Relaxed structures from a DFT study of S on C's site at the Si core of the basal 30° Shockley partial in SiC (P63mc)

They can include metastable forms and reference structures, such as a clean host or a free molecule. Learned potentials proposed many of the starting structures, and made any amorphous part.

The defect in the perfect supercell (C447SSi448, charge +2), relaxed in r2SCAN:
896
Lattice="18.6574 -20.1532 -1.5388 18.6574 20.1532 1.5388 0 0 12.3107" pbc="T T T"
C 17.757 -15.714 0.018
Si 15.963 -15.086 0.005
Si 21.344 -15.086 0.019
C 15.988 -13.216 0.002
C 21.327 -13.215 0.002
Si 14.205 -12.584 0.001
Si 19.549 -12.585 0.002
Si 24.883 -12.59 0.001
C 14.214 -10.697 0
C 19.545 -10.699 -0.001
C 24.877 -10.699 0
Si 10.659 -10.075 0
Si 15.99 -10.07 0.001
Si 21.325 -10.07 0
Si 26.655 -10.075 0
C 10.662 -8.188 0
C 15.992 -8.187 0
C 21.322 -8.186 0
C 26.652 -8.188 0
Si 7.11 -7.561 0
Si 12.438 -7.555 0
Si 17.768 -7.552 0
Si 23.1 -7.554 0
Si 28.429 -7.559 0
C 7.11 -5.665 0
C 12.439 -5.662 0
C 17.769 -5.661 0
C 23.099 -5.662 0
C 28.429 -5.664 0
Si 5.336 -5.048 0
Si 10.663 -5.039 0
Si 15.992 -5.036 0
Si 21.322 -5.036 0
Si 26.651 -5.039 0
Si 31.979 -5.047 0
C 5.335 -3.154 0
C 10.663 -3.151 0
C 26.651 -3.151 0
C 31.981 -3.153 0
C 15.992 -3.149 0
C 21.322 -3.149 0
Si 3.564 -2.536 0
Si 8.889 -2.521 0
Si 14.216 -2.518 0
Si 19.545 -2.517 0
Si 24.873 -2.519 0
Si 30.2 -2.523 0
C 35.509 -0.66 0
C 3.56 -0.632 0
C 8.887 -0.625 0
C 14.216 -0.624 0
C 19.545 -0.624 0
C 24.874 -0.625 0
C 30.205 -0.625 0
Si 5.347 -0.006 0
Si 10.667 -0.001 0
Si 15.993 0 0
Si 21.321 0 0
Si 26.648 -0.001 0
Si 31.975 -0.004 0
Si 17.63 -17.541 0.233
C 15.096 -15.738 1.542
C 20.435 -15.73 1.539
C 13.324 -13.224 1.539
C 18.658 -13.215 1.542
C 23.99 -13.224 1.54
Si 16.877 -12.583 1.543
Si 22.219 -12.583 1.544
C 11.549 -10.7 1.539
C 16.88 -10.697 1.54
C 22.212 -10.696 1.54
Si 13.323 -10.072 1.54
Si 18.657 -10.069 1.539
Si 23.991 -10.072 1.539
C 7.997 -8.19 1.539
C 13.326 -8.187 1.539
C 18.657 -8.186 1.539
C 23.988 -8.186 1.539
C 29.318 -8.189 1.539
Si 9.774 -7.558 1.539
Si 15.103 -7.553 1.539
Si 20.434 -7.552 1.539
Si 25.765 -7.556 1.539
C 9.774 -5.663 1.539
C 15.104 -5.662 1.539
C 20.434 -5.661 1.539
C 25.764 -5.662 1.539
C 31.094 -5.665 1.539
Si 7.999 -5.042 1.539
Si 13.327 -5.037 1.539
Si 18.657 -5.036 1.539
Si 23.987 -5.037 1.539
Si 29.315 -5.042 1.539
C 7.999 -3.152 1.539
C 29.316 -3.152 1.539
C 13.327 -3.15 1.539
C 18.657 -3.149 1.539
C 23.987 -3.15 1.539
Si 6.226 -2.525 1.539
Si 11.552 -2.519 1.539
Si 16.881 -2.518 1.539
Si 22.209 -2.518 1.539
Si 27.537 -2.521 1.539
Si 32.861 -2.53 1.541
C 6.223 -0.626 1.54
C 11.551 -0.625 1.539
C 16.88 -0.624 1.539
C 22.21 -0.624 1.539
C 27.539 -0.625 1.539
C 32.868 -0.628 1.54
Si 2.689 -0.02 1.54
Si 8.005 -0.002 1.54
Si 13.33 -0.001 1.539
Si 18.657 0 1.539
Si 23.985 -0.001 1.539
Si 29.311 -0.003 1.539
C 8.002 1.887 1.54
C 13.328 1.888 1.539
C 18.657 1.888 1.539
C 23.986 1.888 1.539
C 29.314 1.887 1.538
Si 9.782 2.519 1.539
Si 15.106 2.519 1.539
Si 20.433 2.519 1.539
Si 25.759 2.519 1.539
Si 31.081 2.521 1.54
C 4.45 4.416 1.542
C 9.775 4.414 1.539
C 15.104 4.413 1.539
C 20.434 4.413 1.539
C 25.763 4.413 1.539
C 31.092 4.414 1.539
Si 8.004 5.04 1.54
Si 13.329 5.037 1.539
Si 18.657 5.036 1.539
Si 23.985 5.037 1.539
Si 29.31 5.04 1.539
C 7.997 6.927 1.539
C 13.327 6.926 1.539
C 18.657 6.925 1.539
C 23.987 6.926 1.539
C 29.317 6.927 1.539
Si 11.552 7.557 1.539
Si 16.88 7.554 1.539
Si 22.21 7.555 1.539
Si 27.538 7.558 1.539
C 11.549 9.451 1.539
C 16.88 9.45 1.539
C 22.212 9.45 1.539
C 27.542 9.452 1.539
Si 13.326 10.072 1.539
Si 18.657 10.069 1.539
Si 23.988 10.072 1.539
C 13.325 11.962 1.539
C 18.657 11.961 1.539
C 23.99 11.961 1.538
Si 15.101 12.587 1.539
Si 20.435 12.585 1.539
C 15.101 14.485 1.539
C 20.435 14.487 1.539
Si 18.657 15.095 1.539
C 18.657 17.009 1.539
Si 16.849 17.581 1.539
Si 18.657 19.801 1.539
C 18.66 -18.27 1.568
Si 20.446 -17.616 1.552
Si 18.666 -15.085 1.561
C 0.904 -0.66 1.563
Si 34.635 -0.02 1.555
C 2.697 1.883 1.558
C 34.616 1.884 1.553
Si 4.493 2.523 1.558
Si 17.761 -17.629 3.113
C 17.768 -15.737 3.081
Si 15.984 -15.106 3.082
Si 21.333 -15.105 3.084
C 15.991 -13.224 3.078
C 21.324 -13.222 3.078
Si 14.21 -12.589 3.079
Si 19.551 -12.582 3.082
Si 24.883 -12.591 3.079
C 14.215 -10.699 3.078
C 19.547 -10.695 3.078
C 24.877 -10.699 3.078
Si 10.659 -10.076 3.078
Si 15.989 -10.07 3.079
Si 21.325 -10.068 3.079
Si 26.655 -10.075 3.078
C 10.662 -8.188 3.078
C 15.992 -8.186 3.078
C 21.323 -8.185 3.078
C 26.653 -8.188 3.078
Si 7.109 -7.561 3.078
Si 12.438 -7.555 3.078
Si 17.768 -7.552 3.078
Si 23.1 -7.553 3.078
Si 28.429 -7.559 3.078
C 7.11 -5.665 3.078
C 12.439 -5.662 3.078
C 17.769 -5.661 3.078
C 23.099 -5.661 3.078
C 28.429 -5.663 3.078
Si 5.335 -5.046 3.078
Si 10.663 -5.039 3.078
Si 15.992 -5.036 3.078
Si 21.322 -5.036 3.078
Si 26.651 -5.039 3.078
Si 31.979 -5.046 3.079
C 5.335 -3.153 3.078
C 10.663 -3.151 3.078
C 26.651 -3.151 3.078
C 31.98 -3.153 3.079
C 15.992 -3.149 3.078
C 21.322 -3.149 3.078
Si 3.564 -2.53 3.082
Si 8.889 -2.521 3.078
Si 14.216 -2.518 3.078
Si 19.545 -2.517 3.078
Si 24.873 -2.519 3.078
Si 30.199 -2.524 3.079
C 3.558 -0.628 3.079
C 8.887 -0.626 3.078
C 14.216 -0.624 3.078
C 19.545 -0.624 3.078
C 24.874 -0.625 3.078
C 30.202 -0.627 3.078
C 35.536 -0.632 3.08
Si 5.344 -0.007 3.081
Si 10.667 -0.001 3.078
Si 15.993 0 3.078
Si 21.321 0 3.078
Si 26.648 -0.001 3.078
Si 31.971 -0.007 3.082
C 5.347 1.884 3.088
C 10.665 1.887 3.078
C 15.993 1.888 3.078
C 21.321 1.888 3.078
C 26.65 1.887 3.078
C 31.965 1.884 3.083
Si 7.127 2.52 3.083
Si 12.443 2.519 3.078
Si 17.769 2.519 3.078
Si 23.096 2.519 3.077
Si 28.421 2.519 3.078
Si 33.716 2.524 3.103
C 7.112 4.414 3.079
C 12.44 4.413 3.078
C 17.769 4.413 3.078
C 23.099 4.413 3.078
C 28.428 4.413 3.078
Si 5.344 5.045 3.084
Si 10.666 5.038 3.078
Si 15.993 5.036 3.078
Si 21.321 5.036 3.078
Si 26.648 5.038 3.078
Si 31.969 5.045 3.08
C 10.662 6.926 3.078
C 15.992 6.925 3.078
C 21.322 6.925 3.078
C 26.652 6.926 3.078
Si 8.888 7.559 3.078
Si 14.216 7.555 3.078
Si 19.545 7.554 3.078
Si 24.874 7.556 3.078
Si 30.201 7.561 3.079
C 8.884 9.452 3.078
C 14.214 9.451 3.078
C 19.546 9.45 3.078
C 24.877 9.451 3.078
Si 10.662 10.075 3.078
Si 15.992 10.07 3.078
Si 21.323 10.07 3.078
Si 26.653 10.075 3.078
C 15.991 11.962 3.078
C 21.324 11.962 3.078
Si 12.436 12.591 3.078
Si 17.768 12.585 3.078
Si 23.103 12.587 3.078
C 17.768 14.486 3.078
C 23.104 14.484 3.078
Si 15.986 15.095 3.081
Si 21.33 15.095 3.079
C 15.984 16.989 3.084
C 21.334 16.989 3.08
Si 19.563 17.581 3.103
C 18.664 -18.272 4.616
Si 20.443 -17.629 4.616
C 15.099 -15.739 4.617
C 20.435 -15.737 4.616
Si 18.662 -15.103 4.616
C 13.325 -13.226 4.617
C 18.658 -13.222 4.616
C 23.99 -13.225 4.617
Si 16.879 -12.587 4.617
Si 22.218 -12.587 4.616
C 11.549 -10.7 4.617
C 16.88 -10.698 4.617
C 22.212 -10.697 4.616
Si 13.324 -10.073 4.617
Si 18.657 -10.068 4.617
Si 23.991 -10.072 4.617
C 7.997 -8.189 4.617
C 13.327 -8.187 4.617
C 18.657 -8.185 4.617
C 23.988 -8.187 4.617
C 29.317 -8.189 4.617
Si 9.773 -7.558 4.617
Si 15.103 -7.553 4.617
Si 20.434 -7.552 4.617
Si 25.765 -7.556 4.617
C 9.774 -5.663 4.617
C 15.104 -5.661 4.617
C 20.434 -5.66 4.617
C 25.764 -5.662 4.617
C 31.093 -5.665 4.617
Si 7.999 -5.042 4.617
Si 13.328 -5.037 4.617
Si 18.657 -5.035 4.617
Si 23.987 -5.037 4.617
Si 29.315 -5.042 4.617
C 7.999 -3.152 4.617
C 29.316 -3.152 4.617
C 13.328 -3.15 4.617
C 18.657 -3.149 4.617
C 23.986 -3.15 4.617
Si 6.226 -2.524 4.618
Si 11.553 -2.519 4.617
Si 16.881 -2.518 4.617
Si 22.209 -2.518 4.617
Si 27.537 -2.521 4.617
Si 32.866 -2.526 4.618
C 0.89 -0.629 4.617
C 6.223 -0.627 4.618
C 11.552 -0.625 4.617
C 16.88 -0.624 4.617
C 22.21 -0.624 4.617
C 27.538 -0.626 4.617
C 32.869 -0.627 4.617
Si 2.671 -0.005 4.618
Si 8.004 -0.003 4.618
Si 13.33 -0.001 4.617
Si 18.657 0 4.617
Si 23.985 -0.001 4.617
Si 29.31 -0.003 4.617
Si 34.639 -0.007 4.622
C 2.668 1.888 4.615
C 8.003 1.887 4.619
C 13.329 1.888 4.617
C 18.657 1.888 4.617
C 23.985 1.888 4.616
C 29.31 1.886 4.618
C 34.644 1.887 4.62
Si 4.454 2.522 4.62
Si 9.782 2.519 4.618
Si 15.106 2.519 4.617
Si 20.433 2.519 4.617
Si 25.759 2.519 4.616
Si 31.076 2.521 4.622
C 4.445 4.415 4.617
C 9.776 4.413 4.617
C 15.104 4.413 4.617
C 20.434 4.413 4.617
C 25.763 4.413 4.616
C 31.091 4.414 4.618
Si 8.004 5.04 4.618
Si 13.329 5.037 4.617
Si 18.657 5.036 4.617
Si 23.985 5.037 4.616
Si 29.31 5.04 4.617
C 7.998 6.927 4.617
C 13.327 6.926 4.617
C 18.657 6.925 4.617
C 23.987 6.926 4.616
C 29.317 6.927 4.617
Si 11.552 7.557 4.617
Si 16.881 7.554 4.617
Si 22.21 7.555 4.616
Si 27.538 7.558 4.617
C 11.549 9.451 4.617
C 16.88 9.45 4.617
C 22.211 9.45 4.617
C 27.542 9.452 4.617
Si 13.326 10.072 4.617
Si 18.657 10.069 4.617
Si 23.988 10.072 4.617
C 13.325 11.962 4.617
C 18.657 11.961 4.617
C 23.989 11.962 4.617
Si 15.101 12.587 4.618
Si 20.435 12.586 4.617
C 15.1 14.484 4.619
C 20.435 14.485 4.617
Si 18.656 15.094 4.621
C 18.654 16.989 4.625
Si 16.876 17.616 4.621
Si 18.648 20.133 4.632
Si 17.76 -17.629 6.12
Si 21.333 -15.105 6.149
C 17.768 -15.737 6.152
Si 15.984 -15.106 6.151
C 15.991 -13.224 6.155
C 21.324 -13.222 6.155
Si 14.21 -12.589 6.155
Si 19.551 -12.582 6.151
Si 24.883 -12.591 6.154
C 14.215 -10.699 6.155
C 19.547 -10.695 6.155
C 24.877 -10.699 6.155
Si 10.659 -10.076 6.155
Si 15.989 -10.07 6.155
Si 21.325 -10.068 6.154
Si 26.655 -10.075 6.155
C 10.662 -8.188 6.155
C 15.992 -8.186 6.155
C 21.323 -8.185 6.155
C 26.652 -8.188 6.155
Si 7.109 -7.56 6.155
Si 12.438 -7.555 6.155
Si 17.768 -7.552 6.155
Si 23.1 -7.553 6.155
Si 28.429 -7.559 6.155
C 7.109 -5.664 6.155
C 12.439 -5.662 6.155
C 17.769 -5.661 6.155
C 23.099 -5.661 6.155
C 28.428 -5.664 6.155
Si 5.334 -5.045 6.155
Si 10.663 -5.039 6.155
Si 15.992 -5.036 6.156
Si 21.322 -5.036 6.155
Si 26.651 -5.039 6.156
Si 31.98 -5.045 6.155
C 5.333 -3.152 6.155
C 10.663 -3.151 6.155
C 26.651 -3.151 6.156
C 31.981 -3.153 6.155
C 15.992 -3.149 6.155
C 21.322 -3.149 6.155
Si 3.56 -2.526 6.155
Si 8.89 -2.521 6.155
Si 14.216 -2.518 6.155
Si 19.545 -2.517 6.155
Si 24.873 -2.519 6.155
Si 30.201 -2.523 6.155
C 3.555 -0.625 6.155
C 8.888 -0.626 6.155
C 14.216 -0.624 6.155
C 19.545 -0.624 6.155
C 24.874 -0.625 6.155
C 30.203 -0.626 6.155
C 35.537 -0.627 6.155
Si 5.338 -0.004 6.155
Si 10.667 -0.001 6.155
Si 15.993 0 6.155
Si 21.321 0 6.155
Si 26.647 -0.002 6.155
Si 31.974 -0.004 6.156
C 5.334 1.886 6.155
C 10.666 1.887 6.155
C 15.993 1.888 6.155
C 21.322 1.888 6.155
C 26.648 1.887 6.155
C 31.976 1.887 6.155
Si 7.118 2.52 6.155
Si 12.444 2.519 6.155
Si 17.77 2.519 6.155
Si 23.096 2.519 6.155
Si 28.418 2.519 6.155
Si 33.744 2.522 6.155
C 7.11 4.414 6.155
C 12.44 4.413 6.155
C 17.769 4.413 6.155
C 23.099 4.413 6.155
C 28.427 4.413 6.155
Si 5.34 5.043 6.155
Si 10.666 5.038 6.155
Si 15.993 5.036 6.155
Si 21.321 5.036 6.155
Si 26.647 5.038 6.155
Si 31.974 5.043 6.155
C 10.662 6.926 6.155
C 15.992 6.925 6.155
C 21.322 6.925 6.155
C 26.652 6.926 6.155
Si 8.889 7.559 6.155
Si 14.216 7.555 6.155
Si 19.545 7.554 6.155
Si 24.874 7.556 6.155
Si 30.202 7.56 6.155
C 19.546 9.45 6.155
C 8.884 9.453 6.155
C 14.214 9.45 6.155
C 24.877 9.451 6.155
Si 10.662 10.075 6.155
Si 15.991 10.07 6.156
Si 21.323 10.071 6.155
Si 26.653 10.075 6.155
C 15.991 11.961 6.156
C 21.324 11.962 6.156
Si 12.436 12.592 6.156
Si 17.767 12.585 6.156
Si 23.101 12.59 6.155
C 17.766 14.484 6.157
C 23.101 14.488 6.155
Si 15.988 15.103 6.157
Si 21.326 15.104 6.156
C 15.989 16.998 6.157
C 21.325 16.999 6.156
Si 19.55 17.621 6.16
C 18.661 -18.27 7.664
Si 20.446 -17.616 7.681
C 15.096 -15.738 7.691
C 20.435 -15.73 7.694
Si 18.666 -15.085 7.672
C 13.324 -13.225 7.694
C 18.658 -13.215 7.691
C 23.99 -13.224 7.693
Si 16.877 -12.583 7.69
Si 22.219 -12.583 7.689
C 11.549 -10.7 7.694
C 16.88 -10.697 7.694
C 22.212 -10.696 7.693
Si 13.324 -10.072 7.694
Si 18.657 -10.069 7.694
Si 23.991 -10.072 7.694
C 7.997 -8.189 7.694
C 13.327 -8.187 7.694
C 18.657 -8.186 7.694
C 23.988 -8.187 7.694
C 29.317 -8.189 7.694
Si 9.773 -7.558 7.694
Si 15.103 -7.554 7.694
Si 20.434 -7.552 7.694
Si 25.765 -7.556 7.694
C 9.774 -5.663 7.694
C 15.104 -5.662 7.694
C 20.434 -5.661 7.694
C 25.764 -5.662 7.694
C 31.093 -5.665 7.694
Si 7.999 -5.042 7.694
Si 13.328 -5.037 7.694
Si 18.657 -5.036 7.694
Si 23.986 -5.037 7.694
Si 29.315 -5.042 7.694
C 7.999 -3.152 7.694
C 29.316 -3.152 7.694
C 13.328 -3.15 7.694
C 18.657 -3.149 7.694
C 23.986 -3.15 7.694
Si 6.226 -2.524 7.692
Si 11.553 -2.519 7.694
Si 16.881 -2.518 7.694
Si 22.209 -2.518 7.694
Si 27.536 -2.521 7.694
Si 32.866 -2.526 7.693
C 0.89 -0.629 7.693
C 6.223 -0.627 7.692
C 11.552 -0.625 7.694
C 16.88 -0.624 7.694
C 22.21 -0.624 7.694
C 27.538 -0.626 7.694
C 32.869 -0.627 7.694
Si 2.671 -0.005 7.692
Si 8.004 -0.003 7.693
Si 13.33 -0.001 7.694
Si 18.657 0 7.694
Si 23.985 -0.001 7.694
Si 29.31 -0.003 7.693
Si 34.639 -0.007 7.688
C 2.668 1.888 7.695
C 8.003 1.887 7.691
C 13.329 1.888 7.694
C 18.657 1.888 7.694
C 23.985 1.888 7.694
C 29.31 1.886 7.693
C 34.644 1.887 7.691
Si 4.454 2.522 7.69
Si 9.782 2.519 7.693
Si 15.106 2.519 7.694
Si 20.433 2.519 7.694
Si 25.759 2.519 7.694
Si 31.076 2.52 7.689
C 4.445 4.415 7.694
C 9.776 4.413 7.694
C 15.104 4.413 7.694
C 20.434 4.413 7.694
C 25.763 4.413 7.694
C 31.091 4.414 7.693
Si 8.004 5.04 7.693
Si 13.329 5.037 7.694
Si 18.657 5.036 7.694
Si 23.985 5.037 7.694
Si 29.31 5.04 7.694
C 7.998 6.927 7.694
C 13.327 6.926 7.694
C 18.657 6.925 7.694
C 23.987 6.925 7.694
C 29.317 6.927 7.694
Si 11.552 7.557 7.694
Si 16.881 7.554 7.694
Si 22.21 7.555 7.694
Si 27.538 7.558 7.694
C 16.88 9.45 7.694
C 11.549 9.451 7.694
C 22.212 9.45 7.694
C 27.542 9.452 7.694
Si 13.326 10.072 7.694
Si 18.657 10.069 7.694
Si 23.988 10.072 7.694
C 13.325 11.963 7.694
C 18.658 11.96 7.694
C 23.989 11.963 7.694
Si 15.101 12.588 7.694
Si 20.435 12.588 7.694
C 15.101 14.487 7.694
C 20.434 14.487 7.694
Si 18.657 15.102 7.694
C 18.656 16.998 7.694
Si 16.878 17.624 7.694
Si 18.656 20.141 7.694
Si 17.63 -17.541 9
C 17.757 -15.715 9.215
Si 15.963 -15.086 9.228
Si 21.344 -15.086 9.214
C 15.988 -13.216 9.232
C 21.327 -13.215 9.231
Si 14.205 -12.584 9.232
Si 19.549 -12.585 9.231
Si 24.883 -12.59 9.232
C 14.214 -10.697 9.233
C 19.545 -10.699 9.234
C 24.877 -10.699 9.233
Si 10.659 -10.075 9.233
Si 15.99 -10.07 9.233
Si 21.325 -10.07 9.233
Si 26.655 -10.075 9.233
C 10.662 -8.188 9.233
C 15.992 -8.187 9.233
C 21.322 -8.186 9.233
C 26.652 -8.188 9.233
Si 7.109 -7.561 9.233
Si 12.438 -7.555 9.233
Si 17.768 -7.552 9.233
Si 23.1 -7.554 9.233
Si 28.429 -7.559 9.233
C 7.11 -5.665 9.233
C 12.439 -5.662 9.233
C 17.769 -5.661 9.233
C 23.099 -5.662 9.233
C 28.429 -5.664 9.233
Si 5.335 -5.046 9.232
Si 10.663 -5.039 9.233
Si 15.992 -5.036 9.233
Si 21.322 -5.036 9.233
Si 26.651 -5.039 9.233
Si 31.979 -5.046 9.232
C 5.335 -3.153 9.232
C 10.663 -3.151 9.233
C 26.651 -3.151 9.233
C 31.98 -3.153 9.231
C 15.992 -3.149 9.233
C 21.322 -3.149 9.233
Si 3.564 -2.53 9.228
Si 8.889 -2.521 9.232
Si 14.216 -2.518 9.233
Si 19.545 -2.517 9.233
Si 24.873 -2.519 9.233
Si 30.199 -2.524 9.232
C 3.558 -0.628 9.231
C 8.887 -0.626 9.232
C 14.216 -0.624 9.233
C 19.545 -0.624 9.233
C 24.874 -0.625 9.233
C 30.202 -0.627 9.233
C 35.536 -0.632 9.23
Si 5.344 -0.007 9.23
Si 10.667 -0.001 9.233
Si 15.993 0 9.233
Si 21.321 0 9.233
Si 26.648 -0.001 9.233
Si 31.971 -0.007 9.229
C 5.347 1.884 9.222
C 10.665 1.887 9.232
C 15.993 1.888 9.233
C 21.321 1.888 9.233
C 26.65 1.887 9.233
C 31.965 1.884 9.228
Si 7.127 2.52 9.228
Si 12.443 2.519 9.233
Si 17.769 2.519 9.233
Si 23.096 2.519 9.233
Si 28.421 2.519 9.233
Si 33.716 2.524 9.207
C 7.112 4.414 9.232
C 12.44 4.413 9.233
C 17.769 4.413 9.233
C 23.099 4.413 9.233
C 28.428 4.413 9.233
Si 5.344 5.045 9.227
Si 10.666 5.038 9.233
Si 15.993 5.036 9.233
Si 21.321 5.036 9.233
Si 26.648 5.038 9.233
Si 31.969 5.045 9.231
C 10.662 6.926 9.233
C 15.992 6.925 9.233
C 21.322 6.925 9.233
C 26.652 6.926 9.233
Si 8.888 7.559 9.233
Si 14.216 7.555 9.233
Si 19.545 7.554 9.233
Si 24.874 7.556 9.233
Si 30.201 7.561 9.232
C 19.546 9.45 9.233
C 8.884 9.452 9.233
C 14.214 9.45 9.233
C 24.877 9.451 9.233
Si 10.662 10.075 9.233
Si 15.991 10.07 9.233
Si 21.323 10.071 9.233
Si 26.653 10.075 9.233
C 15.991 11.961 9.232
C 21.324 11.962 9.232
Si 12.436 12.592 9.233
Si 17.767 12.585 9.232
Si 23.101 12.59 9.232
C 17.766 14.484 9.231
C 23.101 14.488 9.233
Si 15.988 15.103 9.231
Si 21.326 15.104 9.232
C 15.989 16.998 9.232
C 21.325 16.999 9.232
Si 19.55 17.621 9.228
C 0.904 -0.66 10.747
S 18.659 -18.301 10.772
Si 20.712 -17.54 10.772
C 15.101 -15.73 10.772
C 20.457 -15.715 10.772
Si 18.658 -15.11 10.772
C 13.324 -13.224 10.772
C 18.658 -13.235 10.772
C 23.99 -13.225 10.772
Si 16.876 -12.586 10.772
Si 22.22 -12.583 10.772
C 11.549 -10.7 10.772
C 16.882 -10.699 10.772
C 22.212 -10.697 10.772
Si 13.323 -10.071 10.772
Si 18.657 -10.069 10.772
Si 23.991 -10.072 10.772
C 7.997 -8.19 10.772
C 13.326 -8.186 10.772
C 18.657 -8.186 10.772
C 23.988 -8.187 10.772
C 29.317 -8.189 10.772
Si 9.774 -7.558 10.772
Si 15.103 -7.553 10.772
Si 20.434 -7.553 10.772
Si 25.765 -7.556 10.772
C 9.774 -5.663 10.772
C 15.104 -5.661 10.772
C 20.434 -5.661 10.772
C 25.764 -5.662 10.772
C 31.094 -5.665 10.772
Si 7.999 -5.042 10.771
Si 13.327 -5.037 10.772
Si 18.657 -5.036 10.772
Si 23.986 -5.037 10.772
Si 29.315 -5.042 10.772
C 7.999 -3.152 10.772
C 29.316 -3.152 10.772
C 13.327 -3.15 10.772
C 18.657 -3.149 10.772
C 23.986 -3.15 10.772
Si 6.226 -2.525 10.771
Si 11.552 -2.519 10.772
Si 16.881 -2.518 10.772
Si 22.209 -2.518 10.772
Si 27.537 -2.521 10.772
Si 32.861 -2.53 10.769
C 6.223 -0.626 10.771
C 11.551 -0.625 10.772
C 16.88 -0.624 10.772
C 22.21 -0.624 10.772
C 27.539 -0.625 10.772
C 32.868 -0.628 10.771
Si 2.689 -0.02 10.771
Si 8.005 -0.002 10.771
Si 13.33 -0.001 10.772
Si 18.657 0 10.772
Si 23.985 -0.001 10.772
Si 29.311 -0.003 10.772
Si 34.634 -0.02 10.756
C 2.697 1.883 10.752
C 8.002 1.887 10.771
C 13.328 1.888 10.772
C 18.657 1.888 10.772
C 23.986 1.888 10.772
C 29.314 1.887 10.773
C 34.616 1.884 10.758
Si 4.493 2.523 10.753
Si 9.782 2.519 10.771
Si 15.106 2.519 10.772
Si 20.433 2.519 10.772
Si 25.759 2.519 10.772
Si 31.08 2.521 10.771
C 4.45 4.415 10.769
C 9.775 4.414 10.772
C 15.104 4.413 10.772
C 20.434 4.413 10.772
C 25.763 4.413 10.772
C 31.092 4.414 10.772
Si 8.004 5.041 10.771
Si 13.329 5.037 10.772
Si 18.657 5.036 10.772
Si 23.985 5.037 10.772
Si 29.31 5.04 10.772
C 7.997 6.927 10.772
C 13.327 6.926 10.772
C 18.657 6.925 10.772
C 23.987 6.926 10.772
C 29.317 6.927 10.772
Si 11.552 7.557 10.772
Si 16.881 7.554 10.772
Si 22.21 7.555 10.772
Si 27.538 7.558 10.772
C 16.88 9.45 10.772
C 11.549 9.451 10.772
C 22.212 9.45 10.772
C 27.542 9.452 10.772
Si 13.326 10.072 10.772
Si 18.657 10.069 10.772
Si 23.988 10.072 10.771
C 13.325 11.962 10.772
C 18.657 11.961 10.771
C 23.989 11.962 10.771
Si 15.101 12.587 10.77
Si 20.435 12.586 10.771
C 15.1 14.484 10.769
C 20.435 14.485 10.771
Si 18.656 15.094 10.767
C 18.654 16.989 10.763
Si 16.876 17.616 10.767
Si 18.648 20.132 10.756
C 5.341 1.888 12.311
C 10.664 1.888 12.311
C 15.993 1.888 12.311
C 21.322 1.888 12.311
C 26.65 1.887 12.311
C 31.981 1.888 12.311
Si 7.127 2.521 12.311
Si 12.443 2.519 12.311
Si 17.769 2.519 12.311
Si 23.097 2.519 12.311
Si 28.421 2.519 12.311
Si 33.737 2.537 12.311
C 7.112 4.414 12.311
C 12.44 4.413 12.311
C 17.769 4.413 12.311
C 23.099 4.413 12.311
C 28.428 4.413 12.311
Si 5.344 5.046 12.311
Si 10.666 5.038 12.311
Si 15.993 5.036 12.311
Si 21.321 5.036 12.311
Si 26.648 5.038 12.311
Si 31.968 5.046 12.311
C 10.662 6.926 12.311
C 15.992 6.925 12.311
C 21.322 6.925 12.311
C 26.652 6.926 12.311
Si 8.888 7.559 12.311
Si 14.216 7.555 12.311
Si 19.545 7.554 12.311
Si 24.874 7.556 12.31
Si 30.2 7.562 12.311
C 8.884 9.452 12.311
C 14.214 9.451 12.311
C 19.546 9.45 12.311
C 24.877 9.451 12.31
Si 10.662 10.075 12.311
Si 15.992 10.07 12.31
Si 21.323 10.07 12.31
Si 26.653 10.075 12.31
C 15.991 11.962 12.31
C 21.324 11.962 12.31
Si 12.436 12.591 12.31
Si 17.768 12.585 12.31
Si 23.103 12.587 12.31
C 17.768 14.486 12.31
C 23.104 14.484 12.31
Si 15.986 15.095 12.307
Si 21.33 15.095 12.309
C 15.984 16.989 12.304
C 21.334 16.989 12.308
Si 19.563 17.581 12.285
